Relaxed structures: I4/mmm OsAl2(001) on P42/mnm SnO2(100)

3 cells of OsAl2(001) on 2 of SnO2(100), with [010] along [001]; the film is strained by +1.8% and +0.6% in the plane and −0.7% along its normal. The learned potential PET-MAD placed the film on the substrate, for up to three pairs of terminations. DFT then relaxed up to 6 Å on each side of the interface, with the rest of the substrate held and the rest of the film rigid, and the same atoms of each slab alone.

The interface (36 Al, 32 O, 18 Os and 16 Sn atoms), relaxed in r2SCAN+rVV10:
102
Lattice="3.2048 0 0 0 9.5039 0 0 0 57.6" pbc="T T F"
O 3.204 1.725 7.059
O 3.204 6.477 7.059
Sn 1.601 2.321 8.094
Sn 1.601 7.073 8.094
O 0 3.425 8.953
O 0 8.177 8.953
O 1.601 0.973 9.611
O 1.601 5.725 9.611
Sn 3.203 0.005 10.495
Sn 3.203 4.757 10.495
O 1.601 3.822 11.403
O 1.601 8.574 11.403
O 0 1.451 11.954
O 0 6.203 11.954
Sn 1.602 2.376 12.867
Sn 1.602 7.128 12.867
O 0 3.3 13.791
O 0 8.052 13.791
O 1.602 0.923 14.32
O 1.602 5.676 14.32
Sn 0 0 15.243
Sn 0 4.752 15.243
O 1.602 3.828 16.167
O 1.602 8.58 16.167
O 0 1.452 16.696
O 0 6.204 16.696
Sn 1.602 2.376 17.619
Sn 1.602 7.128 17.619
O 0 3.3 18.543
O 0 8.052 18.543
O 1.602 0.923 19.072
O 1.602 5.676 19.072
Sn 0 0 19.995
Sn 0 4.752 19.995
O 1.602 3.841 20.922
O 1.602 8.591 20.938
O 0.004 1.466 21.422
O 3.199 6.209 21.457
Sn 1.604 2.371 22.35
Sn 1.597 7.131 22.379
O 3.199 3.299 23.285
O 3.202 8.023 23.357
O 1.64 0.949 23.811
O 1.567 5.666 23.833
Sn 3.16 4.733 24.72
Sn 0.043 0.018 24.806
O 1.542 3.763 25.688
O 3.136 6.138 26.249
Al 1.517 6.459 27.252
Al 1.464 0.059 27.384
Al 1.483 3.204 27.39
Os 3.062 1.661 28.762
Os 3.05 8.029 28.845
Os 3.064 4.824 28.867
Al 1.454 6.436 30.031
Al 1.456 0.098 30.069
Al 1.461 3.229 30.065
Al 3.06 1.666 31.518
Al 3.059 4.842 31.498
Al 3.058 7.999 31.508
Os 1.457 0.084 32.854
Os 1.457 3.252 32.854
Os 1.457 6.42 32.854
Al 3.059 1.668 34.186
Al 3.059 4.836 34.186
Al 3.059 8.004 34.186
Al 1.457 0.084 35.635
Al 1.457 3.252 35.635
Al 1.457 6.42 35.635
Os 3.059 1.668 36.968
Os 3.059 4.836 36.968
Os 3.059 8.004 36.968
Al 1.457 0.084 38.301
Al 1.457 3.252 38.301
Al 1.457 6.42 38.301
Al 3.059 1.668 39.75
Al 3.059 4.836 39.75
Al 3.059 8.004 39.75
Os 1.457 0.084 41.083
Os 1.457 3.252 41.083
Os 1.457 6.42 41.083
Al 3.059 1.668 42.416
Al 3.059 4.836 42.416
Al 3.059 8.004 42.416
Al 1.457 0.084 43.865
Al 1.457 3.252 43.865
Al 1.457 6.42 43.865
Os 3.059 1.668 45.198
Os 3.059 4.836 45.198
Os 3.059 8.004 45.198
Al 1.457 0.084 46.498
Al 1.457 3.252 46.498
Al 1.457 6.42 46.498
Al 3.061 1.668 47.95
Al 3.061 4.836 47.95
Al 3.061 8.004 47.95
Os 1.458 0.083 49.268
Os 1.458 3.251 49.268
Os 1.458 6.419 49.268
Al 3.061 1.668 50.558
Al 3.061 4.836 50.558
Al 3.061 8.004 50.558

The strained slab of I4/mmm OsAl2(001) alone (36 Al and 18 Os atoms), relaxed in r2SCAN+rVV10:
54
Lattice="3.2048 0 0 0 9.5039 0 0 0 38.4" pbc="T T F"
Al 1.457 0.11 7.623
Al 1.457 3.278 7.623
Al 1.457 6.446 7.623
Os 3.06 1.694 8.954
Os 3.06 4.862 8.954
Os 3.06 8.03 8.954
Al 1.458 0.11 10.259
Al 1.458 3.278 10.259
Al 1.458 6.446 10.259
Al 3.061 1.694 11.697
Al 3.061 4.862 11.697
Al 3.061 8.03 11.698
Os 1.458 0.11 13.028
Os 1.458 3.278 13.028
Os 1.458 6.446 13.028
Al 3.061 1.694 14.361
Al 3.061 4.862 14.361
Al 3.061 8.03 14.361
Al 1.459 0.11 15.81
Al 1.459 3.277 15.81
Al 1.459 6.446 15.81
Os 3.061 1.694 17.143
Os 3.061 4.862 17.143
Os 3.061 8.03 17.143
Al 1.459 0.11 18.476
Al 1.459 3.278 18.476
Al 1.459 6.446 18.476
Al 3.061 1.694 19.925
Al 3.061 4.862 19.925
Al 3.061 8.029 19.925
Os 1.458 0.11 21.258
Os 1.458 3.278 21.258
Os 1.458 6.446 21.258
Al 3.061 1.694 22.59
Al 3.061 4.862 22.59
Al 3.061 8.03 22.59
Al 1.459 0.11 24.039
Al 1.459 3.277 24.039
Al 1.459 6.446 24.039
Os 3.061 1.694 25.372
Os 3.061 4.862 25.372
Os 3.061 8.03 25.372
Al 1.459 0.11 26.673
Al 1.459 3.278 26.673
Al 1.459 6.446 26.673
Al 3.062 1.694 28.124
Al 3.062 4.862 28.124
Al 3.062 8.03 28.124
Os 1.46 0.109 29.443
Os 1.46 3.276 29.443
Os 1.46 6.444 29.443
Al 3.063 1.694 30.733
Al 3.063 4.862 30.733
Al 3.063 8.03 30.733
